Relaxed structures from a DFT study of the etch step *WI3 + *I → WI4(g) (the W is an adatom, and takes I from the terrace) on W(110) with 0.9 I per nm² on its terrace

They can include metastable forms and reference structures, such as a clean host or a free molecule. Learned potentials proposed many of the starting structures, and made any amorphous part.

A slab (I4W65), relaxed in r2SCAN+rVV10 with the first 32 atoms held:
69
Lattice="10.9511 0 0 -3.6504 10.3248 0 0 0 25" pbc="T T F"
W 0.913 1.291 6
W 3.65 1.291 6
W 6.388 1.291 6
W 9.126 1.291 6
W 0 3.872 6
W 2.738 3.872 6
W 5.475 3.872 6
W 8.213 3.872 6
W -0.913 6.453 6
W 1.825 6.453 6
W 4.563 6.453 6
W 7.301 6.453 6
W -1.825 9.034 6
W 0.913 9.034 6
W 3.65 9.034 6
W 6.388 9.034 6
W 0 0 8.235
W 2.738 0 8.235
W 5.476 0 8.235
W 8.213 0 8.235
W -0.913 2.581 8.235
W 1.825 2.581 8.235
W 4.563 2.581 8.235
W 7.301 2.581 8.235
W -1.825 5.162 8.235
W 0.913 5.162 8.235
W 3.65 5.162 8.235
W 6.388 5.162 8.235
W -2.738 7.744 8.235
W 0 7.744 8.235
W 2.738 7.744 8.235
W 5.475 7.744 8.235
W 0.913 1.292 10.472
W 3.652 1.265 10.458
W 6.387 1.292 10.495
W 9.13 1.312 10.469
W 2.723 3.849 10.458
W -0.013 3.879 10.483
W 5.46 3.873 10.475
W 8.188 3.875 10.471
W 1.823 6.43 10.487
W 4.556 6.449 10.48
W -0.911 6.454 10.486
W 7.306 6.468 10.476
W -1.811 9.028 10.475
W 0.933 9.035 10.474
W 3.664 9.044 10.48
W 6.404 9.057 10.458
W -0.911 2.581 12.629
W 1.806 2.574 12.615
W 7.327 2.608 12.632
W -3.645 10.32 12.619
W -0.908 10.312 12.629
W 5.448 0.008 12.676
W 8.236 0.032 12.67
W 4.556 2.537 12.653
W 0.918 5.113 12.684
W 3.595 5.131 12.697
W 6.367 5.234 12.71
W 9.086 5.161 12.661
W 2.768 7.71 12.717
W -0.012 7.761 12.657
W 5.524 7.773 12.666
W 8.202 7.771 12.659
W 4.277 6.634 14.628
I -0.487 6.144 14.947
I 5.248 3.939 15
I 3.254 9.477 14.999
I 3.581 6.491 17.264

A slab (I4W65), relaxed in r2SCAN+rVV10 with the first 32 atoms held:
69
Lattice="10.9511 0 0 -3.6504 10.3248 0 0 0 25" pbc="T T F"
W 0.913 1.291 6
W 3.65 1.291 6
W 6.388 1.291 6
W 9.126 1.291 6
W 0 3.872 6
W 2.738 3.872 6
W 5.475 3.872 6
W 8.213 3.872 6
W -0.913 6.453 6
W 1.825 6.453 6
W 4.563 6.453 6
W 7.301 6.453 6
W -1.825 9.034 6
W 0.913 9.034 6
W 3.65 9.034 6
W 6.388 9.034 6
W 0 0 8.235
W 2.738 0 8.235
W 5.476 0 8.235
W 8.213 0 8.235
W -0.913 2.581 8.235
W 1.825 2.581 8.235
W 4.563 2.581 8.235
W 7.301 2.581 8.235
W -1.825 5.162 8.235
W 0.913 5.162 8.235
W 3.65 5.162 8.235
W 6.388 5.162 8.235
W -2.738 7.744 8.235
W 0 7.744 8.235
W 2.738 7.744 8.235
W 5.475 7.744 8.235
W 7.318 6.486 10.446
W 0.906 1.293 10.453
W 3.633 1.262 10.456
W 6.387 1.284 10.497
W 9.115 1.301 10.496
W 0.004 3.869 10.485
W 2.731 3.866 10.493
W 5.478 3.871 10.465
W 8.216 3.888 10.463
W 1.84 6.441 10.493
W -0.906 6.453 10.472
W 4.566 6.454 10.457
W -1.83 9.038 10.483
W 0.907 9.021 10.455
W 3.644 9.035 10.49
W 6.382 9.045 10.482
W 2.755 0.007 12.604
W 4.523 2.534 12.619
W 10.02 2.579 12.627
W -1.807 5.139 12.638
W 6.41 5.191 12.613
W -2.685 7.716 12.644
W 0.01 7.744 12.625
W 2.744 7.735 12.631
W 5.424 7.773 12.645
W 8.231 0 12.687
W 10.935 0.031 12.656
W 1.814 2.554 12.674
W 0.866 5.2 12.684
W 1.807 10.3 12.692
W 7.273 2.642 12.794
W 3.713 5.143 12.778
W 5.515 3.924 14.502
I 6.927 8.645 14.943
I 6.937 0.766 15.035
I 2.047 4.242 15.015
I 5.847 4.457 17.103

A slab (I4W65), relaxed in r2SCAN+rVV10 with the first 32 atoms held:
69
Lattice="10.9511 0 0 -3.6504 10.3248 0 0 0 25" pbc="T T F"
W 0.913 1.291 6
W 3.65 1.291 6
W 6.388 1.291 6
W 9.126 1.291 6
W 0 3.872 6
W 2.738 3.872 6
W 5.475 3.872 6
W 8.213 3.872 6
W -0.913 6.453 6
W 1.825 6.453 6
W 4.563 6.453 6
W 7.301 6.453 6
W -1.825 9.034 6
W 0.913 9.034 6
W 3.65 9.034 6
W 6.388 9.034 6
W 0 0 8.235
W 2.738 0 8.235
W 5.476 0 8.235
W 8.213 0 8.235
W -0.913 2.581 8.235
W 1.825 2.581 8.235
W 4.563 2.581 8.235
W 7.301 2.581 8.235
W -1.825 5.162 8.235
W 0.913 5.162 8.235
W 3.65 5.162 8.235
W 6.388 5.162 8.235
W -2.738 7.744 8.235
W 0 7.744 8.235
W 2.738 7.744 8.235
W 5.475 7.744 8.235
W 7.323 6.478 10.442
W 0.889 1.288 10.462
W 3.636 1.271 10.46
W 6.374 1.282 10.49
W 9.11 1.289 10.484
W 0.003 3.87 10.498
W 2.737 3.87 10.494
W 5.476 3.864 10.47
W 8.219 3.887 10.476
W -0.897 6.448 10.485
W 1.848 6.446 10.48
W 4.575 6.46 10.468
W -1.825 9.035 10.471
W 0.908 9.02 10.466
W 3.646 9.038 10.49
W 6.379 9.044 10.474
W 0.004 0.023 12.631
W 6.404 5.207 12.631
W 2.742 7.697 12.626
W -2.738 7.753 12.611
W 0.003 7.752 12.628
W 5.457 7.765 12.64
W -0.905 10.314 12.614
W 1.838 2.549 12.663
W 4.55 2.523 12.66
W -0.886 2.578 12.672
W 7.276 2.6 12.722
W 3.698 5.144 12.744
W 0.911 5.195 12.687
W 9.09 5.211 12.676
W 1.8 10.286 12.679
W 4.611 10.292 12.683
W 5.828 3.763 14.584
I 6.911 0.779 15.011
I -0.613 4.285 14.977
I 3.107 3.51 15.088
I 6.796 4.336 17.019

A slab (I4W65), relaxed in r2SCAN+rVV10 with the first 32 atoms held:
69
Lattice="10.9511 0 0 -3.6504 10.3248 0 0 0 25" pbc="T T F"
W 0.913 1.291 6
W 3.65 1.291 6
W 6.388 1.291 6
W 9.126 1.291 6
W 0 3.872 6
W 2.738 3.872 6
W 5.475 3.872 6
W 8.213 3.872 6
W -0.913 6.453 6
W 1.825 6.453 6
W 4.563 6.453 6
W 7.301 6.453 6
W -1.825 9.034 6
W 0.913 9.034 6
W 3.65 9.034 6
W 6.388 9.034 6
W 0 0 8.235
W 2.738 0 8.235
W 5.476 0 8.235
W 8.213 0 8.235
W -0.913 2.581 8.235
W 1.825 2.581 8.235
W 4.563 2.581 8.235
W 7.301 2.581 8.235
W -1.825 5.162 8.235
W 0.913 5.162 8.235
W 3.65 5.162 8.235
W 6.388 5.162 8.235
W -2.738 7.744 8.235
W 0 7.744 8.235
W 2.738 7.744 8.235
W 5.475 7.744 8.235
W 0.914 1.292 10.472
W 3.652 1.265 10.458
W 6.387 1.291 10.494
W 9.13 1.311 10.47
W 2.724 3.85 10.46
W -0.013 3.879 10.483
W 5.461 3.874 10.475
W 8.188 3.875 10.471
W 1.823 6.43 10.486
W 4.556 6.448 10.48
W -0.912 6.453 10.486
W 7.306 6.468 10.476
W -1.812 9.028 10.475
W 0.933 9.035 10.474
W 3.664 9.043 10.48
W 6.404 9.057 10.457
W -0.912 2.58 12.629
W 1.805 2.573 12.616
W 7.327 2.607 12.63
W -3.646 10.319 12.619
W -0.909 10.312 12.629
W 5.447 0.008 12.676
W 8.235 0.03 12.672
W 4.557 2.536 12.652
W 0.919 5.112 12.683
W 3.595 5.132 12.7
W 6.368 5.233 12.712
W 9.086 5.16 12.662
W 2.767 7.71 12.718
W -0.013 7.76 12.657
W 5.524 7.773 12.665
W 8.203 7.77 12.657
W 4.285 6.645 14.63
I -0.479 6.141 14.947
I 5.229 3.948 14.999
I 3.251 9.468 15.001
I 3.76 6.556 17.313

A slab (I4W65), relaxed in r2SCAN+rVV10 with the first 32 atoms held:
69
Lattice="10.9511 0 0 -3.6504 10.3248 0 0 0 25" pbc="T T F"
W 0.913 1.291 6
W 3.65 1.291 6
W 6.388 1.291 6
W 9.126 1.291 6
W 0 3.872 6
W 2.738 3.872 6
W 5.475 3.872 6
W 8.213 3.872 6
W -0.913 6.453 6
W 1.825 6.453 6
W 4.563 6.453 6
W 7.301 6.453 6
W -1.825 9.034 6
W 0.913 9.034 6
W 3.65 9.034 6
W 6.388 9.034 6
W 0 0 8.235
W 2.738 0 8.235
W 5.476 0 8.235
W 8.213 0 8.235
W -0.913 2.581 8.235
W 1.825 2.581 8.235
W 4.563 2.581 8.235
W 7.301 2.581 8.235
W -1.825 5.162 8.235
W 0.913 5.162 8.235
W 3.65 5.162 8.235
W 6.388 5.162 8.235
W -2.738 7.744 8.235
W 0 7.744 8.235
W 2.738 7.744 8.235
W 5.475 7.744 8.235
W 0.904 1.286 10.481
W 3.645 1.296 10.482
W 6.377 1.297 10.479
W 9.117 1.276 10.475
W -0.019 3.844 10.457
W 2.72 3.864 10.473
W 5.48 3.874 10.474
W 8.206 3.87 10.487
W -0.918 6.451 10.474
W 1.842 6.461 10.474
W 4.582 6.482 10.456
W 7.309 6.454 10.488
W -1.814 9.028 10.481
W 0.917 9.029 10.481
W 3.659 9.039 10.481
W 6.397 9.049 10.477
W 0.006 0.008 12.632
W 2.744 0.002 12.624
W 7.277 2.581 12.641
W 0.874 5.139 12.616
W 3.69 5.187 12.614
W -2.714 7.743 12.642
W 1.82 10.324 12.622
W 4.557 10.316 12.632
W 1.843 2.58 12.698
W 4.581 2.554 12.691
W 10.04 2.565 12.661
W 6.429 5.135 12.684
W 9.085 5.188 12.684
W 2.717 7.747 12.695
W -0.018 7.772 12.692
W 5.473 7.758 12.662
W 2.29 5.138 14.698
I -0.584 4.238 15.036
I 5.15 6.073 15.037
I 3.129 2.56 15.309
I 1.449 7.718 15.309

A slab (I4W65), relaxed in r2SCAN+rVV10 with the first 32 atoms held:
69
Lattice="10.9511 0 0 -3.6504 10.3248 0 0 0 25" pbc="T T F"
W 0.913 1.291 6
W 3.65 1.291 6
W 6.388 1.291 6
W 9.126 1.291 6
W 0 3.872 6
W 2.738 3.872 6
W 5.475 3.872 6
W 8.213 3.872 6
W -0.913 6.453 6
W 1.825 6.453 6
W 4.563 6.453 6
W 7.301 6.453 6
W -1.825 9.034 6
W 0.913 9.034 6
W 3.65 9.034 6
W 6.388 9.034 6
W 0 0 8.235
W 2.738 0 8.235
W 5.476 0 8.235
W 8.213 0 8.235
W -0.913 2.581 8.235
W 1.825 2.581 8.235
W 4.563 2.581 8.235
W 7.301 2.581 8.235
W -1.825 5.162 8.235
W 0.913 5.162 8.235
W 3.65 5.162 8.235
W 6.388 5.162 8.235
W -2.738 7.744 8.235
W 0 7.744 8.235
W 2.738 7.744 8.235
W 5.475 7.744 8.235
W 0.916 1.287 10.477
W 3.637 1.291 10.478
W 6.379 1.292 10.476
W 9.121 1.287 10.484
W -0.013 3.861 10.465
W 2.725 3.869 10.487
W 5.477 3.869 10.472
W 8.201 3.868 10.465
W -0.915 6.456 10.472
W 1.838 6.456 10.487
W 4.576 6.464 10.465
W 7.314 6.457 10.465
W -1.816 9.033 10.476
W 0.926 9.033 10.478
W 3.647 9.038 10.477
W 6.393 9.038 10.484
W 5.479 0.003 12.631
W 8.209 0.008 12.628
W 7.338 2.573 12.639
W 10.032 2.574 12.626
W 5.481 7.751 12.626
W 8.175 7.752 12.639
W -3.646 10.316 12.628
W -0.915 10.32 12.632
W 1.813 2.565 12.742
W 4.611 2.55 12.66
W 0.897 5.155 12.655
W 3.666 5.17 12.654
W 6.419 5.17 12.659
W 9.095 5.155 12.659
W -0.049 7.775 12.66
W 2.75 7.76 12.743
W 2.282 5.16 14.764
I 5.033 4.203 15.01
I -0.469 6.122 15.011
I 1.478 2.663 15.584
I 3.084 7.658 15.585

A slab (I4W65), relaxed in r2SCAN+rVV10 with the first 32 atoms held:
69
Lattice="10.9511 0 0 -3.6504 10.3248 0 0 0 25" pbc="T T F"
W 0.913 1.291 6
W 3.65 1.291 6
W 6.388 1.291 6
W 9.126 1.291 6
W 0 3.872 6
W 2.738 3.872 6
W 5.475 3.872 6
W 8.213 3.872 6
W -0.913 6.453 6
W 1.825 6.453 6
W 4.563 6.453 6
W 7.301 6.453 6
W -1.825 9.034 6
W 0.913 9.034 6
W 3.65 9.034 6
W 6.388 9.034 6
W 0 0 8.235
W 2.738 0 8.235
W 5.476 0 8.235
W 8.213 0 8.235
W -0.913 2.581 8.235
W 1.825 2.581 8.235
W 4.563 2.581 8.235
W 7.301 2.581 8.235
W -1.825 5.162 8.235
W 0.913 5.162 8.235
W 3.65 5.162 8.235
W 6.388 5.162 8.235
W -2.738 7.744 8.235
W 0 7.744 8.235
W 2.738 7.744 8.235
W 5.475 7.744 8.235
W -0.021 3.842 10.444
W 0.912 1.276 10.458
W 3.648 1.29 10.487
W 6.387 1.296 10.479
W 9.138 1.294 10.457
W 2.733 3.864 10.496
W 5.458 3.884 10.486
W 8.202 3.863 10.461
W -0.917 6.448 10.498
W 7.304 6.45 10.489
W 1.835 6.456 10.467
W 4.562 6.472 10.478
W -1.808 9.024 10.488
W 0.932 9.039 10.48
W 6.395 9.033 10.477
W 3.666 9.065 10.461
W 8.263 0.019 12.636
W -0.901 2.591 12.595
W 7.297 2.606 12.613
W 0.868 5.093 12.61
W 6.376 5.163 12.636
W 5.525 7.701 12.641
W -3.639 10.32 12.624
W -0.904 10.297 12.63
W 5.423 0.057 12.664
W 1.805 2.545 12.687
W 4.621 2.559 12.678
W 9.107 5.129 12.692
W 2.745 7.752 12.686
W 8.176 7.785 12.683
W 3.634 5.209 12.796
W 0.045 7.705 12.767
W 1.872 6.336 14.523
I 3.314 3.283 15.016
I -1.618 6.818 15.006
I 3.261 9.631 14.954
I 1.923 6.453 17.221
